Relaxed structures from a DFT study of an O vacancy holding one H in amorphous In-Ga-Zn oxide (In:Ga:Zn = 1:2:1)

They can include metastable forms and reference structures, such as a clean host or a free molecule. Learned potentials proposed many of the starting structures, and made any amorphous part.

A periodic cell (Ga36HIn18O98Zn18, charge +1), relaxed in r2SCAN:
171
Lattice="12.8074 0 0 0 12.8074 0 0 0 12.8074" pbc="T T T"
Ga 4.258 0.003 0.035
O 2.623 11.763 0.009
Ga 12.588 8.347 0.111
O 4.17 8.621 0.146
O 10.12 0.194 0.175
O 8.491 2.637 0.347
Ga 1.622 5.502 0.305
Zn 5.876 9.713 0.361
O 2.861 1.496 0.53
O 11.427 9.805 0.481
Ga 8.37 12.322 0.562
O 7.012 6.672 0.749
O 8.501 10.465 0.7
O 5.496 11.605 0.733
O 0.302 12.559 0.719
Ga 11.295 5.439 0.876
In 4.827 6.54 0.949
O 5.466 1.538 0.999
O 11.511 7.26 1.257
O 1.135 9.251 1.282
Zn 11.726 1.12 1.387
In 4.11 3.08 1.55
O 0.21 4.998 1.491
O 2.775 6.364 1.559
Ga 1.892 0.293 1.666
O 9.753 4.991 1.813
Ga 9.183 3.216 1.945
O 5.338 4.708 1.969
Zn 8.305 6.304 2.049
In 12.449 10.771 1.964
O 6.507 9.13 2.129
O 7.869 0.085 2.209
Ga 8.253 9.569 2.334
O 10.698 2.357 2.546
In 2.326 8.068 2.627
In 5.776 12.521 2.613
O 3.436 12.595 2.621
O 9.132 7.966 2.732
O 0.699 1.292 2.786
O 11.237 12.357 2.803
Ga 10.956 7.824 2.91
O 7.941 2.992 3.25
Zn 0.433 5.584 3.332
O 3.209 2.838 3.401
O 4.678 7.088 3.42
O 3.335 9.705 3.38
Zn 9.397 12.564 3.374
O 11.605 9.43 3.483
O 0.984 11.536 3.52
Ga 5.653 5.423 3.605
O 7.472 5.765 3.847
O 8.973 10.585 3.764
Ga 1.452 2.587 3.862
In 5.298 9.067 3.864
Ga 2.788 11.396 3.906
O 0.171 3.852 4.139
O 11.698 6.619 4.124
O 6.14 11.022 4.113
O 5.777 1.119 4.183
Ga 11.37 2.944 4.15
Ga 12.482 12.722 4.152
O 1.687 6.821 4.324
Ga 7.463 1.724 4.527
Zn 8.344 4.23 4.714
O 8.884 0.653 5.028
O 10.236 4.126 5.045
Zn 3.461 6.286 4.975
Ga 10.672 10.057 4.952
O 11.847 1.401 5.081
In 4 1.733 5.132
O 4.736 4.831 5.055
Zn 7.967 7.015 5.226
O 6.952 8.624 5.224
Ga 7.732 10.378 5.191
O 3.615 12.303 5.34
O 1.86 1.836 5.485
Ga 10.907 5.737 5.575
O 11.603 11.563 5.557
O 7.225 3.076 5.856
O 1.482 9.369 5.916
Zn 5.215 11.414 5.888
O 9.635 6.93 6.14
In 0.466 7.516 6.078
O 4.573 9.495 6.082
O 9.273 9.812 6.162
O 11.671 8.943 6.363
In 10.48 0.626 6.555
O 6.981 11.357 6.557
O 1.147 12.023 6.596
O 12.341 5.693 6.698
O 3.887 7.082 6.748
Ga 0.117 10.488 6.715
Ga 0.933 1.038 6.872
O 4.543 2.589 6.923
In 5.675 4.352 6.908
O 6.873 6.154 6.854
Ga 2.974 8.845 6.946
In 5.924 8.085 7.101
Ga 9.874 8.445 7.248
Zn 2.972 12.015 7.211
Zn 7.663 2.376 7.605
O 9.619 2.276 7.669
O 12.187 1.152 7.779
O 1.708 7.576 7.944
O 1.848 4.672 7.971
Ga 7.783 11.978 8.018
O 9.587 12.206 8.021
O 2.32 1.289 8.072
Zn 3.059 3.153 8.079
Ga 3.04 6.144 8.233
O 7.933 8.061 8.241
O 3.015 10.231 8.207
Ga 0.086 4.947 8.34
O 4.68 12.22 8.273
Ga 7.955 6.074 8.441
O 7.287 4.09 8.519
O 4.497 4.953 8.573
O 0.086 10.193 8.642
O 9.749 5.666 8.72
O 7.351 0.839 8.815
Zn 10.102 3.771 8.761
O 5.126 8.721 8.912
O 10.331 8.726 9.002
Ga 4.892 10.574 9.141
Zn 9.331 1.039 9.219
O 12.01 3.581 9.425
O 6.99 10.987 9.432
O 12.469 6.24 9.524
Ga 1.73 10.438 9.507
In 3.567 0.709 9.605
Zn 12.414 1.492 9.607
Ga 11.539 9.908 9.94
In 8.148 9.293 9.987
O 3.405 2.834 10.132
O 3.069 6.527 10.107
O 2.127 12.068 10.167
In 10.599 6.881 10.291
In 1.143 7.425 10.276
Ga 7.555 4.011 10.37
O 7.568 5.884 10.353
Zn 6.553 12.714 10.424
O 9.112 3.038 10.459
O 10.661 0.894 10.552
In 4.415 4.637 10.723
H 4.537 10.583 10.688
In 4.389 8.121 10.832
O 2.223 9.209 10.814
O 9.888 10.627 10.791
O 12.057 8.46 11.027
O 12.41 11.376 11.047
O 0.743 1.319 11.13
O 4.868 0.466 11.169
Ga 12.009 4.038 11.288
O 6.21 3.355 11.421
O 6.534 8.776 11.422
O 9.044 7.896 11.45
Ga 10.801 12.103 11.504
O 0.942 4.416 11.648
O 5.242 6.318 11.666
Ga 1.077 12.374 11.717
In 2.095 2.722 11.765
Ga 7.219 7.032 11.788
O 7.612 0.463 11.948
Ga 9.835 2.048 11.929
O 10.969 5.456 11.856
O 1.03 7.082 12.347
Zn 9.773 9.378 12.487
Ga 6.781 2.039 12.623
O 11.377 2.816 12.561
O 3.281 4.282 12.737
Zn 2.609 9.802 12.765

A periodic cell (Ga36HIn18O98Zn18, charge +1), relaxed in HSE06:
171
Lattice="12.8074 0 0 0 12.8074 0 0 0 12.8074" pbc="T T T"
Ga 4.252 0.002 0.037
Ga 12.595 8.344 0.114
O 4.174 8.615 0.12
O 10.123 0.196 0.16
O 8.495 2.622 0.341
Ga 1.622 5.507 0.314
Zn 5.859 9.71 0.364
O 2.858 1.495 0.535
O 11.447 9.802 0.488
Ga 8.377 12.328 0.557
O 6.993 6.659 0.738
O 8.517 10.474 0.702
O 5.48 11.609 0.747
O 0.309 12.55 0.732
Ga 11.294 5.449 0.869
In 4.819 6.514 0.923
O 5.461 1.551 0.99
O 11.513 7.264 1.252
O 1.145 9.239 1.293
Zn 11.708 1.075 1.41
O 0.207 5.018 1.491
O 2.784 6.389 1.547
In 4.113 3.076 1.558
Ga 1.893 0.294 1.665
O 9.743 4.99 1.78
Ga 9.192 3.215 1.93
O 5.314 4.717 1.984
Zn 8.294 6.309 2.046
In 12.459 10.759 1.974
O 6.51 9.137 2.128
O 7.867 0.068 2.205
Ga 8.254 9.579 2.328
O 10.712 2.369 2.53
In 2.333 8.069 2.637
In 5.782 12.511 2.614
O 3.427 12.575 2.614
O 9.133 7.975 2.695
O 0.708 1.267 2.807
O 11.236 12.339 2.811
Ga 10.949 7.828 2.897
O 7.959 2.982 3.24
Zn 0.424 5.579 3.345
O 3.213 2.811 3.402
O 4.676 7.1 3.441
O 3.34 9.693 3.398
Zn 9.386 12.55 3.389
O 11.589 9.429 3.48
O 0.979 11.515 3.536
Ga 5.65 5.441 3.609
O 8.963 10.576 3.772
Ga 1.459 2.566 3.874
O 7.47 5.768 3.855
In 5.307 9.066 3.858
Ga 2.787 11.388 3.902
Ga 11.377 2.94 4.141
O 0.184 3.834 4.127
O 11.678 6.615 4.105
O 6.137 11.011 4.107
O 5.78 1.111 4.174
Ga 12.483 12.711 4.154
O 1.682 6.835 4.326
Ga 7.461 1.727 4.521
Zn 8.353 4.22 4.699
O 8.89 0.674 5.027
O 10.25 4.133 5.027
Zn 3.467 6.308 4.987
Ga 10.686 10.054 4.961
O 11.834 1.393 5.067
In 4.005 1.721 5.13
O 4.745 4.854 5.062
O 6.941 8.622 5.236
Ga 7.736 10.361 5.198
Zn 7.948 7.005 5.259
O 3.62 12.294 5.337
O 1.868 1.821 5.493
Ga 10.909 5.745 5.563
O 11.617 11.554 5.563
O 7.223 3.078 5.846
O 1.485 9.369 5.936
Zn 5.223 11.395 5.876
In 0.479 7.522 6.093
O 4.577 9.49 6.103
O 9.633 6.92 6.15
O 9.283 9.791 6.154
O 11.681 8.935 6.361
O 6.996 11.371 6.541
In 10.485 0.653 6.555
O 1.151 12.023 6.625
O 12.34 5.71 6.691
Ga 0.123 10.491 6.721
O 3.887 7.086 6.768
Ga 0.949 1.035 6.89
O 4.542 2.603 6.894
In 5.671 4.357 6.905
O 6.856 6.163 6.878
Ga 2.975 8.844 6.961
In 5.915 8.088 7.115
Ga 9.895 8.438 7.244
Zn 2.983 12.008 7.21
Zn 7.668 2.388 7.601
O 9.622 2.292 7.668
O 12.195 1.174 7.772
O 1.706 7.571 7.937
O 1.845 4.676 7.966
Ga 7.784 11.979 8.012
O 9.584 12.229 7.994
O 2.335 1.298 8.082
Zn 3.074 3.159 8.087
Ga 3.036 6.14 8.236
O 3.012 10.227 8.22
Ga 0.09 4.966 8.333
O 7.921 8.063 8.255
O 4.672 12.216 8.293
O 7.278 4.097 8.516
Ga 7.948 6.088 8.457
O 4.481 4.927 8.575
O 0.079 10.199 8.645
O 9.737 5.679 8.743
O 7.352 0.835 8.806
Zn 10.099 3.783 8.776
O 5.12 8.723 8.92
O 10.335 8.722 8.996
Ga 4.876 10.569 9.146
Zn 9.326 1.044 9.204
O 12.014 3.606 9.419
O 7.005 10.982 9.424
O 12.477 6.253 9.521
Ga 1.72 10.438 9.509
In 3.55 0.699 9.62
Zn 12.408 1.512 9.61
Ga 11.539 9.904 9.942
In 8.139 9.287 9.987
O 3.069 6.538 10.097
O 3.403 2.828 10.155
O 2.116 12.066 10.165
In 10.607 6.894 10.288
In 1.149 7.421 10.286
Ga 7.546 4.012 10.363
O 7.552 5.88 10.359
Zn 6.546 12.716 10.414
O 10.652 0.902 10.543
O 9.099 3.042 10.453
In 4.413 4.62 10.722
H 4.538 10.579 10.701
In 4.396 8.106 10.828
O 2.206 9.207 10.807
O 9.897 10.629 10.783
O 12.056 8.461 11.028
O 12.408 11.386 11.049
O 0.756 1.321 11.129
O 4.855 0.452 11.168
Ga 12.021 4.065 11.278
O 6.211 3.349 11.414
O 9.044 7.906 11.438
O 6.535 8.763 11.415
Ga 10.799 12.113 11.485
O 0.952 4.413 11.66
O 5.223 6.299 11.657
Ga 1.074 12.378 11.72
In 2.094 2.723 11.779
O 10.987 5.481 11.848
Ga 7.225 7.035 11.787
Ga 9.843 2.067 11.915
O 7.595 0.453 11.953
O 1.03 7.08 12.345
O 11.375 2.842 12.526
Zn 9.789 9.392 12.481
Ga 6.781 2.036 12.617
O 3.277 4.273 12.757
Zn 2.607 9.797 12.754
O 2.62 11.765 12.805

A periodic cell (Ga36HIn18O98Zn18, net moment 1 μB), relaxed in r2SCAN:
171
Lattice="12.8074 0 0 0 12.8074 0 0 0 12.8074" pbc="T T T"
O 10.231 0.052 0.123
O 11.597 10.268 0.128
O 8.712 2.539 0.369
Ga 1.263 5.682 0.375
O 4.035 8.332 0.508
Ga 8.486 12.181 0.509
In 4.693 6.101 0.64
Zn 5.794 9.362 0.598
O 6.873 6.566 0.674
O 8.687 10.327 0.698
O 2.678 1.91 0.83
Ga 11.057 5.744 0.771
O 5.69 11.342 0.768
O 0.603 12.655 0.775
O 11.236 7.611 1.025
O 5.736 1.59 1.268
O 1.117 9.219 1.253
Zn 11.918 1.258 1.398
O 12.683 5.29 1.544
O 2.652 6.101 1.5
In 4.276 3 1.667
O 9.625 5.098 1.748
Ga 2.053 0.512 1.824
In 12.558 10.837 1.929
Ga 9.273 3.263 1.96
Zn 8.097 6.274 2.035
O 5.305 4.74 2.125
O 7.936 12.759 2.148
O 6.583 9.024 2.323
Ga 8.3 9.59 2.347
In 2.614 8.013 2.419
O 10.828 2.49 2.559
In 5.785 12.568 2.55
O 11.323 12.489 2.715
O 3.502 12.634 2.731
Ga 10.945 7.888 2.834
O 9.068 7.913 2.896
O 0.765 1.335 2.976
O 8.044 3.026 3.287
O 11.45 9.566 3.295
O 3.338 9.748 3.344
Zn 9.469 12.586 3.316
Zn 0.393 5.697 3.364
O 3.305 2.827 3.531
O 4.5 7.193 3.571
O 0.979 11.532 3.569
Ga 5.522 5.584 3.699
O 8.945 10.616 3.791
O 7.367 5.817 3.88
Ga 1.537 2.702 3.975
In 5.238 9.158 3.985
Ga 2.781 11.391 3.951
O 0.228 3.951 4.145
O 11.627 6.726 4.12
Ga 12.514 12.796 4.136
O 5.837 1.124 4.214
Ga 11.423 3.042 4.197
O 6.091 11.107 4.214
O 1.662 6.904 4.276
Ga 7.507 1.757 4.542
Zn 8.169 7.391 4.68
Zn 8.289 4.321 4.76
Ga 10.62 10.082 4.914
O 8.917 0.646 4.994
O 10.222 4.199 5.04
O 11.919 1.493 5.144
Zn 3.344 6.375 5.089
In 4.037 1.645 5.172
O 4.651 4.939 5.16
Ga 7.651 10.474 5.199
O 6.901 8.668 5.297
O 11.483 11.664 5.443
O 3.567 12.301 5.414
O 1.896 2.032 5.643
Ga 10.829 5.83 5.604
O 7.245 3.075 5.92
O 1.509 9.473 5.892
In 0.415 7.606 5.959
O 9.444 6.938 6.05
O 11.719 9.073 6.118
O 4.513 9.543 6.194
O 9.201 9.822 6.156
Zn 5.145 11.45 6.175
In 10.503 0.599 6.506
O 1.005 12.125 6.479
Ga 0.055 10.538 6.606
O 12.292 5.748 6.68
O 6.987 11.372 6.689
Ga 0.798 1.146 6.827
In 5.619 4.309 6.927
O 3.845 7.17 6.86
O 4.52 2.532 6.987
O 6.801 6.074 7.038
Ga 2.872 8.895 7.008
In 5.873 8.042 7.127
Zn 2.754 12.069 7.248
Ga 9.357 8.366 7.262
O 9.615 2.153 7.699
Zn 7.692 2.281 7.662
O 1.547 7.55 7.848
O 12.136 1.17 7.865
O 1.844 4.697 7.922
Zn 2.922 3.107 7.96
O 9.782 12.077 8
O 2.147 1.24 8.132
Ga 8.016 11.788 8.079
O 4.491 12.203 8.196
Ga 0.081 4.977 8.305
Ga 3.001 6.163 8.273
O 7.759 8.147 8.309
O 2.674 10.157 8.377
Ga 7.899 5.769 8.478
O 12.642 10.34 8.539
O 4.533 5.081 8.582
O 9.719 5.429 8.624
O 7.196 3.874 8.696
O 10.44 8.319 8.682
Zn 10.32 3.573 8.775
O 7.525 0.628 8.865
O 5.233 9.034 8.968
Zn 9.611 0.858 9.252
Ga 4.242 10.716 9.346
O 12.185 3.509 9.484
In 3.518 0.85 9.624
O 12.426 6.133 9.594
Ga 11.207 9.71 9.557
Zn 12.669 1.297 9.713
Ga 1.273 10.664 9.71
In 7.16 9.638 9.848
O 3.493 2.934 9.971
O 2.938 6.794 10.03
In 0.985 7.547 10.126
In 10.471 6.74 10.223
O 2.69 11.81 10.228
Zn 6.474 0.206 10.4
O 7.753 5.708 10.41
O 9.373 2.838 10.484
Ga 7.863 3.834 10.478
O 10.931 0.708 10.592
In 4.867 4.4 10.57
O 5.635 11.191 10.608
O 10.068 10.669 10.667
In 4.427 8.031 10.809
O 11.766 8.46 10.893
O 0.105 11.743 10.876
O 1.403 1.291 10.968
O 1.448 9.386 11.04
H 3.797 9.691 11.024
O 4.793 0.771 11.31
Ga 12.132 3.95 11.357
O 5.341 6.272 11.4
O 6.484 3.195 11.467
O 9.085 7.707 11.539
O 6.488 8.671 11.568
Ga 11.195 11.841 11.615
In 2.438 2.872 11.828
O 10.938 5.294 11.807
Ga 7.353 6.976 11.766
O 1.046 4.381 11.878
Ga 1.5 12.465 11.873
O 7.633 0.373 11.985
Ga 10.056 1.797 11.97
O 0.823 7.144 12.236
Zn 9.825 9.323 12.246
Ga 4.667 11.971 12.216
O 11.635 2.578 12.545
O 3.95 4.176 12.578
Ga 12.599 8.626 12.66
Zn 2.583 9.646 12.667
Ga 6.954 1.942 12.791
O 2.924 11.611 12.797

A periodic cell (Ga36HIn18O98Zn18, net moment 1 μB), relaxed in HSE06:
171
Lattice="12.8074 0 0 0 12.8074 0 0 0 12.8074" pbc="T T T"
O 10.215 0.035 0.09
O 11.608 10.266 0.13
O 8.712 2.518 0.371
Ga 1.252 5.686 0.392
Ga 8.483 12.169 0.494
In 4.679 6.109 0.644
O 4.029 8.313 0.582
Zn 5.774 9.357 0.599
O 6.863 6.553 0.661
O 8.685 10.319 0.68
O 2.688 1.913 0.835
Ga 11.053 5.746 0.773
O 5.664 11.341 0.765
O 0.611 12.658 0.78
O 11.237 7.609 1.029
O 5.732 1.603 1.286
O 1.112 9.215 1.258
Zn 11.944 1.287 1.415
O 2.637 6.109 1.512
O 12.673 5.303 1.555
In 4.276 3.01 1.671
O 9.609 5.094 1.719
Ga 2.056 0.517 1.823
In 12.561 10.844 1.924
Ga 9.271 3.263 1.951
Zn 8.092 6.282 2.026
O 5.279 4.758 2.131
O 7.928 12.748 2.128
O 6.59 9.023 2.314
Ga 8.301 9.597 2.333
In 2.625 8.018 2.42
In 5.785 12.571 2.54
O 10.831 2.518 2.557
O 11.322 12.496 2.699
O 3.499 12.622 2.716
Ga 10.945 7.9 2.831
O 9.072 7.922 2.885
O 0.762 1.349 2.956
O 8.048 3.025 3.282
O 11.45 9.576 3.286
Zn 9.458 12.59 3.311
Zn 0.391 5.703 3.382
O 3.334 9.739 3.368
O 3.306 2.816 3.529
O 4.506 7.205 3.584
O 0.978 11.551 3.562
Ga 5.529 5.602 3.696
O 8.941 10.624 3.768
O 7.37 5.826 3.88
Ga 2.78 11.392 3.94
Ga 1.538 2.694 3.974
In 5.246 9.161 3.965
Ga 12.502 -0.001 4.12
O 0.239 3.948 4.143
O 11.616 6.738 4.114
O 5.84 1.114 4.218
Ga 11.426 3.059 4.196
O 6.089 11.1 4.187
O 1.663 6.911 4.295
Ga 7.502 1.766 4.542
Zn 8.301 4.32 4.744
Zn 8.183 7.407 4.67
Ga 10.648 10.096 4.909
O 8.925 0.673 4.985
O 10.234 4.224 5.034
O 11.908 1.5 5.123
Zn 3.361 6.402 5.098
In 4.039 1.646 5.165
O 4.676 4.969 5.166
Ga 7.659 10.469 5.175
O 6.897 8.671 5.28
O 11.498 11.68 5.433
O 3.57 12.303 5.399
O 1.896 1.988 5.619
Ga 10.828 5.858 5.604
O 7.25 3.089 5.921
O 1.526 9.471 5.906
In 0.434 7.614 5.971
O 9.432 6.945 6.066
O 11.749 9.085 6.106
O 9.22 9.814 6.109
Zn 5.16 11.445 6.127
O 4.526 9.543 6.202
In 10.515 0.612 6.493
O 1.01 12.12 6.525
Ga 0.077 10.533 6.618
O 7.004 11.392 6.646
O 12.287 5.768 6.68
Ga 0.819 1.143 6.839
In 5.616 4.324 6.919
O 3.868 7.176 6.88
O 4.522 2.558 6.951
Ga 2.887 8.894 7.018
O 6.793 6.094 7.138
In 5.883 8.077 7.131
Zn 2.776 12.076 7.236
Ga 9.335 8.393 7.26
O 9.621 2.142 7.705
Zn 7.7 2.263 7.653
O 12.145 1.197 7.85
O 1.562 7.545 7.84
O 1.841 4.702 7.919
Zn 2.963 3.132 7.997
Ga 8.013 11.799 8.044
O 9.776 12.08 7.959
O 2.16 1.273 8.139
O 4.489 12.229 8.198
Ga 0.087 4.995 8.3
Ga 3.004 6.16 8.269
O 7.72 8.348 8.254
O 2.673 10.159 8.372
Ga 7.897 5.645 8.51
O 12.644 10.321 8.547
O 4.506 5.026 8.586
O 7.2 3.826 8.72
O 9.715 5.405 8.663
O 10.416 8.311 8.682
Zn 10.33 3.544 8.804
O 7.527 0.612 8.863
O 5.183 9.039 8.983
Zn 9.624 0.824 9.237
Ga 4.231 10.742 9.319
O 12.195 3.529 9.496
In 3.482 0.846 9.648
O 12.429 6.156 9.579
Ga 11.214 9.683 9.556
Zn 12.672 1.307 9.708
Ga 1.276 10.649 9.71
In 7.103 9.666 9.847
O 3.496 2.926 10.008
O 2.938 6.79 10.019
In 0.995 7.531 10.143
In 10.481 6.736 10.225
O 2.699 11.788 10.22
Zn 6.464 0.193 10.396
O 7.714 5.669 10.425
O 9.371 2.824 10.504
Ga 7.855 3.798 10.515
O 10.943 0.701 10.582
In 4.856 4.397 10.594
O 5.609 11.178 10.601
O 10.087 10.661 10.654
In 4.422 8.023 10.788
O 11.757 8.449 10.905
O 0.115 11.732 10.88
O 1.421 1.28 10.971
O 1.454 9.364 11.018
H 3.828 9.653 11.144
O 4.78 0.748 11.298
Ga 12.136 3.947 11.369
O 5.307 6.27 11.406
O 6.468 3.179 11.488
O 9.089 7.674 11.536
O 6.491 8.656 11.55
Ga 11.201 11.827 11.606
In 2.433 2.872 11.845
O 10.959 5.297 11.81
Ga 7.353 6.969 11.764
O 1.044 4.371 11.908
Ga 1.492 12.458 11.882
O 7.606 0.359 11.992
Ga 10.063 1.778 11.97
O 0.822 7.144 12.242
Zn 9.817 9.317 12.216
Ga 4.646 11.956 12.207
O 11.638 2.565 12.538
O 3.941 4.178 12.591
Ga 12.588 8.615 12.674
Zn 2.578 9.624 12.666
Ga 6.95 1.925 12.806
O 2.909 11.6 12.784

A periodic cell (Ga36HIn18O98Zn18, charge -1), relaxed in r2SCAN:
171
Lattice="12.8074 0 0 0 12.8074 0 0 0 12.8074" pbc="T T T"
O 2.902 11.625 0.006
O 10.238 0.071 0.135
O 11.623 10.28 0.131
O 8.703 2.53 0.374
Ga 1.262 5.689 0.366
Ga 8.492 12.189 0.508
In 4.695 6.116 0.641
O 4.051 8.34 0.582
Zn 5.808 9.374 0.583
O 6.877 6.577 0.662
O 8.707 10.334 0.705
O 2.672 1.917 0.837
Ga 11.058 5.762 0.758
O 5.67 11.352 0.783
O 0.593 12.668 0.778
O 11.253 7.622 1.018
O 5.741 1.599 1.264
O 1.143 9.223 1.25
Zn 11.892 1.236 1.385
O 12.682 5.29 1.533
O 2.648 6.099 1.5
In 4.279 3.005 1.667
O 9.626 5.101 1.734
Ga 2.048 0.514 1.829
In 12.578 10.823 1.939
Ga 9.265 3.268 1.961
Zn 8.097 6.281 2.027
O 5.3 4.751 2.126
O 7.943 12.754 2.149
O 6.597 9.023 2.314
In 2.637 8.02 2.415
Ga 8.309 9.6 2.355
O 10.819 2.478 2.553
In 5.791 12.57 2.551
O 11.336 12.473 2.719
O 3.497 12.643 2.741
Ga 10.954 7.886 2.823
O 9.076 7.917 2.896
O 0.766 1.325 2.993
O 8.037 3.046 3.29
O 11.458 9.559 3.304
Zn 9.483 12.585 3.305
Zn 0.399 5.686 3.353
O 3.341 9.746 3.373
O 3.301 2.822 3.53
O 4.514 7.195 3.592
O 0.99 11.525 3.581
Ga 5.528 5.578 3.711
O 8.957 10.62 3.805
O 7.372 5.821 3.873
Ga 1.534 2.696 3.984
In 5.254 9.166 3.983
Ga 2.795 11.395 3.966
O 0.217 3.939 4.137
O 11.637 6.718 4.104
Ga 12.516 12.785 4.147
O 5.844 1.137 4.2
Ga 11.415 3.014 4.199
O 6.096 11.106 4.191
O 1.666 6.892 4.275
Ga 7.52 1.756 4.542
Zn 8.163 7.399 4.68
Zn 8.276 4.323 4.788
Ga 10.619 10.065 4.927
O 8.966 0.685 4.951
O 10.222 4.185 5.031
Zn 3.348 6.36 5.085
O 11.918 1.476 5.159
In 4.046 1.643 5.165
O 4.64 4.912 5.155
Ga 7.66 10.514 5.215
O 6.907 8.687 5.308
O 3.597 12.299 5.425
O 11.492 11.644 5.452
Ga 10.843 5.814 5.581
O 1.897 2.033 5.655
O 7.252 3.046 5.931
O 1.521 9.476 5.899
O 9.457 6.917 6.025
In 0.428 7.601 5.955
O 11.734 9.061 6.119
O 4.534 9.559 6.218
O 9.195 9.781 6.16
Zn 5.198 11.464 6.206
In 10.477 0.574 6.526
O 1.019 12.12 6.478
Ga 0.059 10.536 6.605
O 7.065 11.541 6.624
O 12.297 5.739 6.669
Ga 0.792 1.14 6.832
O 3.839 7.174 6.85
In 5.629 4.283 6.935
O 6.792 6.027 6.945
O 4.514 2.52 6.989
Ga 2.887 8.906 7.012
In 5.878 8.007 7.118
Zn 2.768 12.088 7.248
Ga 9.343 8.322 7.261
O 9.6 2.138 7.712
Zn 7.664 2.231 7.695
O 1.545 7.549 7.841
O 12.136 1.156 7.873
O 1.842 4.691 7.914
Zn 2.912 3.097 7.951
O 9.759 12.053 7.99
O 2.158 1.224 8.13
Ga 7.994 11.629 8.198
O 4.492 12.199 8.207
Ga 0.074 4.971 8.301
Ga 2.996 6.16 8.264
O 7.775 7.945 8.307
Ga 7.89 5.878 8.445
O 2.671 10.135 8.411
O 12.641 10.34 8.54
O 4.539 5.101 8.579
O 9.703 5.435 8.627
O 7.176 3.879 8.676
O 10.425 8.331 8.683
Zn 10.291 3.571 8.768
O 7.516 0.594 8.889
O 5.251 9.037 8.953
Zn 9.559 0.802 9.246
Ga 4.237 10.715 9.351
O 12.175 3.515 9.473
In 3.521 0.854 9.639
O 12.432 6.144 9.579
Ga 11.193 9.723 9.551
Zn 12.643 1.28 9.724
Ga 1.256 10.678 9.722
In 7.208 9.717 9.82
O 3.487 2.947 9.96
O 2.937 6.814 10.01
In 0.987 7.564 10.11
In 10.473 6.738 10.215
O 2.667 11.82 10.236
Zn 6.448 0.158 10.4
Ga 7.853 3.868 10.438
O 7.723 5.736 10.388
O 9.369 2.884 10.493
O 10.891 0.719 10.588
In 4.875 4.402 10.563
In 4.477 8.026 10.748
O 10.095 10.675 10.696
O 5.505 11.196 10.684
O 11.763 8.459 10.877
O 0.091 11.792 10.861
O 1.395 1.309 10.971
O 1.383 9.413 11.082
H 3.733 9.606 11.069
O 4.782 0.816 11.336
Ga 12.134 3.949 11.347
O 5.325 6.273 11.407
O 6.493 3.22 11.461
O 6.512 8.688 11.529
O 9.12 7.683 11.58
Ga 11.193 11.859 11.626
In 2.446 2.879 11.829
O 10.953 5.299 11.799
Ga 7.371 6.997 11.757
O 1.049 4.385 11.87
Ga 1.493 12.481 11.875
O 7.62 0.362 11.986
Ga 10.04 1.822 11.956
O 0.835 7.149 12.219
Ga 4.64 11.998 12.234
Zn 9.847 9.319 12.254
O 11.632 2.579 12.531
O 3.955 4.175 12.578
Ga 12.646 8.665 12.615
Zn 2.623 9.641 12.657
Ga 6.942 1.947 12.765
